Relaxed structures: I-43d Sc4C3(100) on I4/mmm Ca2ZnN2(001)

1 cell of Sc4C3(100) on 4 of Ca2ZnN2(001), with [001] along [010]; the film is strained by −0.9% and −0.9% in the plane and +0.7% along its normal. The learned potential PET-MAD placed the film on the substrate, for up to three pairs of terminations. DFT then relaxed up to 6 Å on each side of the interface, with the rest of the substrate held and the rest of the film rigid, and the same atoms of each slab alone.

The interface (39 C, 32 Ca, 32 N, 52 Sc and 16 Zn atoms), relaxed in r2SCAN+rVV10:
171
Lattice="7.1265 0 0 0 7.1265 0 0 0 60.48" pbc="T T F"
Ca 0.001 0.002 6.515
Ca 3.565 0.002 6.515
Ca 0.001 3.565 6.515
Ca 3.565 3.565 6.515
N 1.78 1.784 6.757
N 5.343 1.784 6.757
N 1.78 5.347 6.757
N 5.343 5.347 6.757
Zn 1.783 1.784 8.584
Zn 5.346 1.784 8.584
Zn 1.783 5.347 8.584
Zn 5.346 5.347 8.584
N 1.784 1.78 10.403
N 5.347 1.78 10.403
N 1.784 5.343 10.403
N 5.347 5.343 10.403
Ca 0 3.562 10.606
Ca 3.564 3.562 10.606
Ca 0 7.126 10.606
Ca 3.564 7.126 10.606
Ca 1.782 1.782 12.773
Ca 5.345 1.782 12.773
Ca 1.782 5.345 12.773
Ca 5.345 5.345 12.773
N 0 0 12.985
N 3.563 0 12.985
N 0 3.563 12.985
N 3.563 3.563 12.985
Zn 0 0 14.811
Zn 3.563 0 14.811
Zn 0 3.563 14.811
Zn 3.563 3.563 14.811
N 0 0 16.638
N 3.563 0 16.638
N 0 3.563 16.638
N 3.563 3.563 16.638
Ca 1.782 1.782 16.85
Ca 5.345 1.782 16.85
Ca 1.782 5.345 16.85
Ca 5.345 5.345 16.85
Ca 0 0 19.037
Ca 3.563 0 19.037
Ca 0 3.563 19.037
Ca 3.563 3.563 19.037
N 1.782 1.782 19.25
N 5.345 1.782 19.25
N 1.782 5.345 19.25
N 5.345 5.345 19.25
Zn 1.782 1.782 21.076
Zn 5.345 1.782 21.076
Zn 1.782 5.345 21.076
Zn 5.345 5.345 21.076
N 1.782 1.782 22.903
N 5.345 1.782 22.903
N 1.782 5.345 22.903
N 5.345 5.345 22.903
Ca 0 0 23.115
Ca 3.563 0 23.115
Ca 0 3.563 23.115
Ca 3.563 3.563 23.115
Ca 1.741 5.285 25.245
Ca 1.79 1.765 25.3
Ca 5.342 1.777 25.259
Ca 5.331 5.362 25.324
N 3.646 0.054 25.482
N 3.541 3.572 25.499
N 0.031 7.114 25.52
N 7.124 3.547 25.564
Zn 3.112 6.833 27.223
Zn 3.374 3.61 27.316
Zn 0.207 6.969 27.343
Zn 0.08 3.557 27.394
Ca 5.298 1.526 28.651
N 3.485 3.417 29.147
N 7.026 3.451 29.241
N 6.946 6.974 29.175
Ca 5.175 5.146 29.273
Ca 1.575 5.306 29.532
Ca 1.664 1.69 29.744
N 4.23 0.68 30.503
Sc 4.338 2.767 30.998
Sc 6.187 7.005 31.216
C 5.129 4.917 31.863
Sc 7.069 3.899 32.062
C 1.275 6.31 32.194
C 6.038 1.879 32.347
Sc 3.506 0.411 32.404
Sc 2.963 4.793 32.473
C 2.676 2.567 32.566
Sc 0.834 1.221 33.184
C 5.678 0.847 33.37
Sc 5.017 3.002 33.976
Sc 5.581 5.832 34.019
C 0 3.836 34.377
C 3.439 5.316 34.502
Sc 1.296 5.874 34.731
Sc 2.104 3.07 34.859
C 1.627 0.907 35.419
Sc 3.762 0.501 35.825
Sc 6.606 1.182 35.887
C 4.41 2.625 36.175
C 6.06 6.21 36.241
Sc 6.666 4.068 36.586
Sc 3.829 4.797 36.588
C 1.684 4.434 37.132
Sc 2.047 2.289 37.671
Sc 1.319 6.579 37.668
C 3.466 0.01 38.033
C 7.03 1.73 38.032
Sc 4.888 2.287 38.398
Sc 5.606 6.578 38.399
C 5.246 4.432 38.938
Sc 0.266 4.076 39.477
Sc 3.1 4.792 39.478
C 2.546 2.651 39.846
C 0.82 6.218 39.844
Sc 3.102 0.505 40.207
Sc 0.265 1.234 40.209
C 5.248 0.871 40.753
Sc 4.882 3.016 41.29
Sc 5.611 5.852 41.292
C 7.029 3.573 41.654
C 3.467 5.294 41.653
Sc 2.043 3.015 42.02
Sc 1.325 5.85 42.019
C 1.683 0.869 42.559
Sc 3.83 0.513 43.099
Sc 6.663 1.229 43.099
C 4.383 2.654 43.465
C 6.109 6.215 43.467
Sc 6.666 4.068 43.829
Sc 3.829 4.797 43.83
C 1.684 4.434 44.374
Sc 2.047 2.289 44.913
Sc 1.319 6.579 44.911
C 3.466 0.01 45.275
C 7.03 1.73 45.274
Sc 4.888 2.287 45.64
Sc 5.606 6.578 45.641
C 5.246 4.432 46.18
Sc 0.266 4.076 46.72
Sc 3.1 4.792 46.72
C 2.546 2.651 47.089
C 0.82 6.218 47.086
Sc 3.102 0.505 47.45
Sc 0.265 1.234 47.451
C 5.248 0.871 47.996
Sc 4.882 3.016 48.532
Sc 5.611 5.852 48.534
C 7.009 3.515 48.84
C 3.498 5.259 48.913
Sc 1.346 5.863 49.244
Sc 2.03 3.053 49.252
C 1.765 0.867 49.906
Sc 3.926 0.452 50.309
Sc 6.741 1.327 50.373
C 6.228 6.306 50.633
C 4.503 2.601 50.799
Sc 6.628 4.146 51.013
Sc 3.774 4.723 51.163
C 1.627 4.341 51.286
Sc 2.215 2.101 52.027
Sc 1.4 6.398 52.095
C 3.521 6.889 52.529
C 7.12 1.679 52.678
Sc 5.746 6.797 52.696
Sc 4.924 2.575 53.042
C 5.813 4.65 53.317
C 2.889 3.497 53.639
Sc 0.63 3.556 53.765
Sc 3.854 5.255 54.2

The strained slab of I-43d Sc4C3(100) alone (39 C and 52 Sc atoms), relaxed in r2SCAN+rVV10:
91
Lattice="7.1265 0 0 0 7.1265 0 0 0 38.4" pbc="T T F"
Sc 4.373 2.644 7.601
Sc 5.806 6.457 7.913
C 5.149 4.479 8.495
Sc 0.162 3.895 8.83
C 5.465 1.385 8.877
Sc 2.978 4.9 8.902
C 2.505 2.649 9.069
C 0.787 6.042 9.099
Sc 3.3 0.564 9.447
Sc 0.481 1.057 9.63
C 5.429 0.656 10.171
Sc 4.925 2.899 10.512
Sc 5.564 5.644 10.695
C 7.023 3.532 10.987
C 3.402 5.225 11.043
Sc 2.05 2.938 11.344
Sc 1.264 5.738 11.339
C 1.624 0.784 11.808
Sc 3.76 0.395 12.409
Sc 6.598 1.095 12.43
C 4.364 2.521 12.777
C 6.096 6.083 12.83
Sc 6.624 3.936 13.16
Sc 3.786 4.665 13.161
C 1.642 4.301 13.706
Sc 2.005 2.156 14.244
Sc 1.277 6.447 14.242
C 6.988 1.598 14.605
C 3.424 7.004 14.607
Sc 4.846 2.155 14.971
Sc 5.564 6.446 14.972
C 5.204 4.3 15.511
Sc 0.224 3.944 16.051
Sc 3.058 4.659 16.051
C 2.504 2.519 16.42
C 0.778 6.085 16.417
Sc 3.06 0.372 16.781
Sc 0.223 1.101 16.782
C 5.205 0.738 17.327
Sc 4.84 2.883 17.863
Sc 5.568 5.72 17.865
C 6.987 3.441 18.228
C 3.425 5.161 18.226
Sc 2.001 2.882 18.593
Sc 1.283 5.718 18.593
C 1.64 0.737 19.132
Sc 3.788 0.381 19.672
Sc 6.621 1.096 19.672
C 4.341 2.522 20.039
C 6.067 6.082 20.041
Sc 6.624 3.936 20.402
Sc 3.786 4.665 20.403
C 1.642 4.301 20.948
Sc 2.005 2.156 21.487
Sc 1.277 6.447 21.484
C 6.988 1.598 21.847
C 3.424 7.004 21.849
Sc 4.846 2.155 22.214
Sc 5.564 6.446 22.214
C 5.204 4.3 22.753
Sc 0.224 3.944 23.293
Sc 3.058 4.659 23.294
C 2.504 2.519 23.662
C 0.778 6.085 23.66
Sc 3.06 0.372 24.023
Sc 0.223 1.101 24.024
C 5.205 0.738 24.569
Sc 4.84 2.883 25.105
Sc 5.568 5.72 25.108
C 6.967 3.382 25.414
C 3.456 5.127 25.487
Sc 1.987 2.921 25.825
Sc 1.304 5.73 25.818
C 1.723 0.734 26.479
Sc 3.884 0.32 26.883
Sc 6.699 1.194 26.947
C 6.186 6.174 27.206
C 4.461 2.469 27.372
Sc 6.586 4.013 27.587
Sc 3.732 4.591 27.736
C 1.585 4.208 27.859
Sc 2.173 1.969 28.601
Sc 1.357 6.266 28.668
C 3.479 6.756 29.103
C 7.077 1.546 29.251
Sc 5.704 6.664 29.269
Sc 4.882 2.442 29.615
C 5.771 4.517 29.89
C 2.847 3.364 30.212
Sc 0.588 3.424 30.338
Sc 3.812 5.123 30.773
